Relaxed crystal structures

ZnRuF7 (Cmmm), relaxed in r2SCAN+rVV10:
{"group": "Cmmm", "cell": {"a": 3.624, "b": 9.33, "c": 6.531}, "sites": [["Zn", "2a", 0, 0, 0], ["Ru", "2d", 0, 0, 0.5], ["F", "2b", 0.5, 0, 0], ["F", "4j", 0, 0.3847, 0.5], ["F", "8n", 0, 0.1255, 0.2647]]}

ZnRuF7 (Imma), relaxed in r2SCAN+rVV10:
{"group": "Imma", "cell": {"a": 7.156, "b": 11.135, "c": 6.384}, "sites": [["Zn", "4c", 0.25, 0.25, 0.25], ["Ru", "4b", 0, 0, 0.5], ["F", "4e", 0, 0.25, 0.1581], ["F", "8h", 0, 0.4821, 0.786], ["F", "16j", 0.1854, 0.3803, 0.4769]]}

ZnRuF7 (C2221), relaxed in r2SCAN+rVV10:
{"group": "C222_1", "cell": {"a": 4.815, "b": 19.665, "c": 4.646}, "sites": [["Zn", "4b", 0, 0.0642, 0.25], ["Ru", "4b", 0, 0.3538, 0.25], ["F", "4a", 0.1731, 0, 0], ["F", "8c", 0.1891, 0.1427, 0.9988], ["F", "8c", 0.667, 0.0777, 0.9829], ["F", "8c", 0.666, 0.2103, 0.9742]]}

ZnRuF7 (P212121), relaxed in r2SCAN+rVV10:
{"group": "P2_12_12_1", "cell": {"a": 9.265, "b": 5.348, "c": 9.666}, "sites": [["Zn", "4a", 0.1127, 0.6764, 0.8067], ["Ru", "4a", 0.3977, 0.1653, 0.9363], ["F", "4a", 0.0575, 0.3694, 0.7233], ["F", "4a", 0.2546, 0.9247, 0.8841], ["F", "4a", 0.2797, 0.433, 0.8823], ["F", "4a", 0.3118, 0.1824, 0.1153], ["F", "4a", 0.5181, 0.9035, -0.0027], ["F", "4a", 0.4746, 0.1446, 0.7628], ["F", "4a", 0.5358, 0.3855, 0.9909]]}

ZnRuF7 (C2/m), relaxed in r2SCAN+rVV10:
{"group": "C2/m", "cell": {"a": 4.824, "b": 20.203, "c": 4.615, "beta": 88.44}, "sites": [["Zn", "4g", 0, 0.0705, 0], ["Ru", "4h", 0, 0.3523, 0.5], ["F", "4i", 0.1711, 0, 0.7767], ["F", "8j", 0.1829, 0.1449, 0.751], ["F", "8j", 0.6647, 0.0814, 0.7304], ["F", "8j", 0.6593, 0.2101, 0.7274]]}

ZnRuF7 (P-3), relaxed in r2SCAN+rVV10:
{"group": "P-3", "cell": {"a": 4.977, "c": 31.436}, "sites": [["Zn", "2d", "1/3", "2/3", 0.0005], ["Zn", "2c", 0, 0, 0.0731], ["Zn", "2d", "1/3", "2/3", 0.3577], ["Ru", "2d", "1/3", "2/3", 0.1469], ["Ru", "2c", 0, 0, 0.284], ["Ru", "2d", "2/3", "1/3", 0.4314], ["F", "6g", 0.3326, 0.0025, 0.0358], ["F", "6g", 0.3167, 0.3485, 0.1097], ["F", "6g", 0.3472, 0.9797, 0.1783], ["F", "6g", 0.9845, 0.6862, 0.2526], ["F", "6g", 0.0187, 0.3186, 0.3212], ["F", "6g", 0.648, 0.0147, 0.3942], ["F", "6g", 0.6821, 0.6471, 0.4629]]}

ZnRuF7 (C2/c), relaxed in r2SCAN+rVV10:
{"group": "C2/c", "cell": {"a": 8.676, "b": 4.793, "c": 23.451, "beta": 100.41}, "sites": [["Zn", "8f", 0.2485, -0.008, 0.3055], ["Ru", "8f", 0.6222, 0.0039, 0.4058], ["F", "8f", 0.1705, 0.7169, 0.2493], ["F", "8f", 0.4449, 0.846, 0.3534], ["F", "8f", 0.7477, 0.8362, 0.355], ["F", "8f", 0.6041, 0.3248, 0.3554], ["F", "8f", 0.7969, 0.1564, 0.4489], ["F", "8f", 0.4901, 0.1669, 0.4479], ["F", "8f", 0.6381, 0.6886, 0.4495]]}
